Relaxed structures from a DFT study of a free-standing (111) film of 5 cation layers cut from monoclinic (P21/c) Hf0.5Zr0.5O2; Hf and Zr in alternate planes, with 2 × (O replaced by NH) on each face per 49 Å² cell

They can include metastable forms, forms that only their symmetry keeps from distorting, and reference structures, such as a clean host or a free molecule. Many lattices were held, and may come from another functional. Learned potentials proposed many of the starting structures, and made any amorphous part.

A film (4 H, 10 Hf, 4 N, 36 O and 10 Zr atoms), relaxed in r2SCAN+rVV10:
64
Lattice="7.2949 0 0 -3.1298 6.7151 0 0 0 29.7" pbc="T T F"
H -0.341 6.19 6.995
H -1.873 5.738 7.289
N -1.003 5.999 7.744
O 1.756 5.386 8.345
O -0.284 0.993 8.402
O 3.532 2.039 8.613
Zr 5.2 0.611 9.119
Zr 1.617 1.151 9.138
Hf 3.133 4.061 9.393
Hf -0.088 4.734 9.368
N 1.248 3.153 9.706
O 5.25 4.183 9.695
O 0.071 6.608 10.175
O 3 5.871 10.443
O 5.552 1.627 10.861
O 1.083 0.904 11.142
O 3.302 3.322 11.315
O -0.165 4.416 11.533
Zr 5.272 3.398 11.848
Zr 1.35 2.915 11.936
Hf 6.507 0.207 12.133
Hf -0.505 6.471 12.232
O -2.402 5.487 12.567
O 1.471 6.569 12.747
O -0.482 2.199 12.964
O 2.363 1.498 13.232
O 1.874 3.982 13.649
O 4.667 3.232 13.918
O -0.433 5.578 14.163
O 3.446 6.673 14.341
Zr 1.543 5.69 14.719
Zr -2.346 5.196 14.794
Hf 2.804 2.549 14.933
Hf 6.206 2.047 15.004
O 4.297 1.091 15.375
O 0.896 2.151 15.527
O 3.084 4.494 15.83
O -1.373 3.75 16.08
O -1.866 6.23 16.499
O 0.935 5.527 16.782
O 6.287 1.156 16.937
O 2.851 2.273 17.156
Zr 0.959 1.27 17.492
Zr 4.378 0.821 17.591
Hf -0.894 4.82 17.79
Hf 2.482 4.333 17.883
O 0.611 3.347 18.187
O 4.465 4.401 18.387
O 2.505 0.106 18.601
O 2.256 6.106 18.852
O 4.794 1.856 19.286
O 0.391 1.132 19.567
O 2.51 3.565 19.982
N -0.801 4.59 20.028
Zr 0.551 3.024 20.377
Zr 4.629 3.681 20.356
Hf 5.702 0.413 20.579
Hf -1.156 6.598 20.579
O 4.22 5.748 21.114
O 3.886 0.011 21.273
O 6.016 2.327 21.403
N 1.53 1.67 21.975
H 2.39 1.919 22.455
H 0.848 1.474 22.705

A film (4 H, 10 Hf, 4 N, 36 O and 10 Zr atoms), relaxed in r2SCAN+rVV10:
64
Lattice="7.2949 0 0 -3.1298 6.7151 0 0 0 29.8" pbc="T T F"
H -0.317 6.198 7.017
H -1.85 5.748 7.308
N -0.981 6.009 7.765
O -0.263 1 8.421
O 1.776 5.394 8.365
O 3.552 2.047 8.635
Zr 5.221 0.619 9.137
Zr 1.637 1.159 9.159
Hf 3.153 4.069 9.415
Hf -0.07 4.743 9.39
N 1.267 3.161 9.728
O 5.269 4.195 9.715
O 0.09 6.617 10.196
O 3.017 5.879 10.465
O 5.574 1.638 10.878
O 1.102 0.913 11.163
O 3.322 3.326 11.336
O -0.147 4.426 11.556
Zr 5.289 3.405 11.874
Zr 1.367 2.925 11.957
Hf 6.525 0.219 12.151
Hf -0.488 6.482 12.252
O -2.386 5.498 12.587
O 1.488 6.586 12.766
O -0.463 2.208 12.987
O 2.371 1.504 13.261
O 1.905 3.995 13.666
O 4.688 3.242 13.943
O -0.414 5.582 14.181
O 3.462 6.687 14.361
Zr 1.562 5.699 14.733
Zr -2.331 5.212 14.811
Hf 6.231 2.052 15.032
Hf 2.811 2.553 14.962
O 4.306 1.101 15.403
O 0.907 2.197 15.564
O 3.109 4.501 15.857
O -1.362 3.769 16.097
O -1.849 6.248 16.518
O 0.959 5.529 16.785
O 6.298 1.164 16.961
O 2.865 2.283 17.206
Zr 4.385 0.817 17.61
Zr 0.967 1.28 17.576
Hf -0.88 4.833 17.77
Hf 2.497 4.341 17.894
O 0.628 3.413 18.243
O 4.497 4.42 18.44
O 2.556 0.053 18.626
O 2.268 6.096 18.883
O 4.809 1.861 19.302
N 0.422 1.147 19.637
O 2.55 3.54 20.032
O -0.808 4.597 20.031
Zr 0.565 2.963 20.438
Zr 4.577 3.669 20.376
Hf 5.733 0.444 20.575
Hf -1.199 6.65 20.616
O 4.284 5.685 21.176
O 3.889 0.028 21.259
O 5.988 2.406 21.44
N 1.585 1.675 22.049
H 2.45 1.917 22.524
H 0.908 1.475 22.783

A film (4 H, 10 Hf, 4 N, 36 O and 10 Zr atoms), relaxed in r2SCAN+rVV10:
64
Lattice="7.2949 0 0 -3.1298 6.7151 0 0 0 29.7" pbc="T T F"
H -0.319 6.196 7.005
H -1.852 5.743 7.293
N -0.984 6.005 7.751
O -0.266 1 8.409
O 1.775 5.39 8.355
O 3.55 2.043 8.621
Zr 5.219 0.616 9.128
Zr 1.635 1.155 9.144
Hf 3.152 4.065 9.402
Hf -0.072 4.737 9.376
N 1.266 3.157 9.714
O 5.267 4.188 9.702
O 0.088 6.611 10.183
O 3.021 5.877 10.45
O 5.569 1.633 10.871
O 1.1 0.908 11.148
O 3.32 3.327 11.325
O -0.149 4.417 11.542
Zr 1.367 2.917 11.943
Zr 5.287 3.403 11.865
Hf 6.526 0.211 12.139
Hf -0.488 6.472 12.238
O -2.385 5.493 12.577
O 1.49 6.567 12.751
O -0.463 2.2 12.977
O 2.381 1.498 13.241
O 1.897 3.979 13.658
O 4.687 3.236 13.932
O -0.413 5.575 14.167
O 3.46 6.678 14.352
Zr 1.562 5.689 14.718
Zr -2.327 5.213 14.813
Hf 2.82 2.542 14.944
Hf 6.227 2.043 15.015
O 4.318 1.088 15.381
O 0.913 2.156 15.545
O 3.094 4.488 15.848
O -1.36 3.759 16.083
O -1.838 6.244 16.503
O 0.957 5.54 16.783
O 6.295 1.161 16.963
O 2.893 2.257 17.178
Zr 0.963 1.311 17.547
Zr 4.391 0.798 17.596
Hf -0.863 4.796 17.766
Hf 2.468 4.311 17.884
N 0.625 3.363 18.291
O 4.519 4.361 18.462
O 2.516 0.06 18.654
O 2.298 6.085 18.877
O 4.76 1.809 19.331
O 0.41 1.093 19.64
O 2.556 3.56 20.145
O -0.808 4.613 20.143
Zr 0.574 3.029 20.369
Zr 4.581 3.639 20.373
Hf 5.704 0.396 20.593
Hf -1.172 6.622 20.631
O 4.274 5.719 21.156
O 0.769 6.668 21.299
O 6.018 2.349 21.393
N 1.556 1.639 21.991
H 2.388 1.926 22.498
H 0.842 1.464 22.695

A film (4 H, 10 Hf, 4 N, 36 O and 10 Zr atoms), relaxed in r2SCAN+rVV10:
64
Lattice="7.2949 0 0 -3.1298 6.7151 0 0 0 29.5" pbc="T T F"
H 1.697 5.343 7.005
H 3.609 2.141 7.176
O -1.162 6.016 7.91
N 1.804 5.345 8.021
O -0.29 1.218 8.163
N 3.508 2.05 8.194
Zr 1.63 1.005 8.82
Zr 5.26 0.661 8.881
Hf -0.099 4.833 9.149
Hf 3.224 4.07 9.181
O 1.295 3.215 9.565
O 5.274 4.1 9.569
O 0.174 6.636 10.025
O 3.043 5.883 10.189
O 5.567 1.606 10.673
O 1.11 0.916 10.897
O 3.31 3.282 11.084
O -0.129 4.405 11.319
Zr 5.305 3.383 11.636
Zr 1.378 2.904 11.742
Hf 6.541 0.2 11.912
Hf -0.471 6.469 12.027
O -2.372 5.48 12.35
O 1.511 6.549 12.545
O -0.448 2.187 12.758
O 2.381 1.486 13.032
O 1.904 3.964 13.441
O 4.692 3.223 13.717
O -0.4 5.562 13.957
O 3.481 6.665 14.132
Zr 1.578 5.682 14.513
Zr -2.313 5.187 14.585
Hf 2.836 2.54 14.732
Hf 6.235 2.036 14.798
O 4.326 1.078 15.168
O 0.924 2.148 15.323
O 3.111 4.487 15.622
O -1.348 3.739 15.877
O -1.835 6.224 16.29
O 0.963 5.518 16.576
O 6.315 1.143 16.729
O 2.88 2.266 16.949
Zr 0.986 1.261 17.284
Zr 4.405 0.812 17.385
Hf -0.868 4.812 17.582
Hf 2.507 4.327 17.677
O 0.637 3.339 17.98
O 4.49 4.399 18.18
O 2.531 0.1 18.394
O 2.279 6.099 18.648
O 4.822 1.851 19.077
O 0.416 1.125 19.359
O 2.536 3.558 19.776
N -0.776 4.585 19.821
Zr 4.653 3.676 20.149
Zr 0.575 3.018 20.168
Hf 5.727 0.408 20.373
Hf -1.13 6.593 20.372
O 4.246 5.743 20.91
O 3.911 0.008 21.068
O 6.04 2.322 21.194
N 1.552 1.664 21.767
H 2.41 1.915 22.251
H 0.867 1.468 22.495

A film (4 H, 10 Hf, 4 N, 36 O and 10 Zr atoms), relaxed in r2SCAN+rVV10:
64
Lattice="7.2949 0 0 -3.1298 6.7151 0 0 0 29.5" pbc="T T F"
H 1.69 5.385 7.008
H -1.749 5.822 6.992
N -1.18 6.057 7.8
N 1.836 5.377 8.019
O -0.308 1.293 8.206
O 3.496 2.098 8.42
Zr 5.237 0.708 8.885
Zr 1.647 1.095 8.853
Hf -0.103 4.837 9.12
Hf 3.235 4.094 9.187
O 1.292 3.25 9.554
O 5.279 4.06 9.556
O 0.124 6.625 9.989
O 3.051 5.928 10.168
O 5.509 1.606 10.706
O 1.109 0.954 10.909
O 3.289 3.386 11.131
O -0.144 4.412 11.331
Zr 5.296 3.399 11.645
Zr 1.374 2.935 11.76
Hf 6.527 0.213 11.915
Hf -0.483 6.481 12.027
O -2.374 5.505 12.352
O 1.504 6.522 12.537
O -0.458 2.192 12.767
O 2.404 1.511 13.023
O 1.862 3.962 13.482
O 4.686 3.243 13.729
O -0.415 5.605 13.97
O 3.466 6.669 14.139
Zr 1.568 5.693 14.525
Zr -2.319 5.201 14.594
Hf 2.83 2.547 14.746
Hf 6.231 2.046 14.808
O 4.324 1.09 15.176
O 0.924 2.126 15.329
O 3.106 4.492 15.637
O -1.335 3.753 15.877
O -1.853 6.221 16.313
O 0.957 5.528 16.588
O 6.308 1.161 16.745
O 2.875 2.268 16.961
Zr 0.982 1.264 17.298
Zr 4.402 0.818 17.398
Hf -0.871 4.816 17.595
Hf 2.505 4.332 17.69
O 0.636 3.344 17.991
O 4.489 4.389 18.191
O 2.528 0.102 18.408
O 2.284 6.104 18.658
O 4.812 1.848 19.097
O 0.414 1.128 19.373
O 2.533 3.563 19.79
N -0.779 4.585 19.834
Zr 0.574 3.02 20.181
Zr 4.651 3.675 20.163
Hf 5.725 0.408 20.388
Hf -1.132 6.593 20.386
O 4.245 5.744 20.923
O 3.91 0.003 21.083
O 6.039 2.322 21.208
N 1.552 1.667 21.781
H 2.409 1.917 22.266
H 0.867 1.47 22.508

A film (4 H, 10 Hf, 4 N, 36 O and 10 Zr atoms), relaxed in r2SCAN+rVV10:
64
Lattice="7.2949 0 0 -3.1298 6.7151 0 0 0 29.2" pbc="T T F"
H 1.682 5.368 7.005
H 3.593 2.166 7.176
O -1.179 6.039 7.911
N 1.788 5.37 8.021
O -0.305 1.246 8.16
N 3.492 2.074 8.194
Zr 1.615 1.029 8.818
Zr 5.246 0.686 8.879
Hf -0.115 4.856 9.15
Hf 3.209 4.096 9.181
O 1.28 3.24 9.566
O 5.259 4.121 9.57
O 0.159 6.658 10.025
O 3.034 5.911 10.184
O 5.549 1.629 10.674
O 1.096 0.939 10.896
O 3.294 3.311 11.086
O -0.147 4.426 11.322
Zr 5.289 3.404 11.64
Zr 1.362 2.926 11.742
Hf 6.527 0.223 11.911
Hf -0.486 6.492 12.026
O -2.387 5.503 12.352
O 1.499 6.565 12.542
O -0.464 2.205 12.759
O 2.371 1.51 13.027
O 1.888 3.981 13.444
O 4.679 3.242 13.722
O -0.415 5.595 13.958
O 3.464 6.684 14.138
Zr 1.567 5.697 14.507
Zr -2.327 5.207 14.585
Hf 2.813 2.552 14.737
Hf 6.217 2.051 14.804
O 4.3 1.092 15.168
O 0.905 2.167 15.321
O 3.109 4.494 15.627
O -1.336 3.771 15.863
O -1.859 6.224 16.306
O 0.96 5.532 16.566
O 6.273 1.186 16.748
O 2.866 2.271 16.968
Zr 0.968 1.266 17.305
Zr 4.367 0.802 17.388
Hf -0.856 4.811 17.569
Hf 2.503 4.331 17.685
O 0.646 3.393 18.016
O 4.531 4.356 18.208
O 2.549 0.037 18.418
O 2.255 6.099 18.657
O 4.668 1.775 19.172
N 0.354 1.099 19.323
O 2.565 3.654 19.752
O -0.792 4.57 19.847
Zr 4.604 3.622 20.143
Hf 5.88 0.441 20.294
Zr 0.659 2.873 20.25
Hf -1.298 6.676 20.391
O 4.264 5.692 20.944
O 6.029 2.347 21.19
O 1.75 1.657 21.441
N 0.834 6.537 21.406
H 0.981 5.625 21.841
H 3.838 0.459 22.195
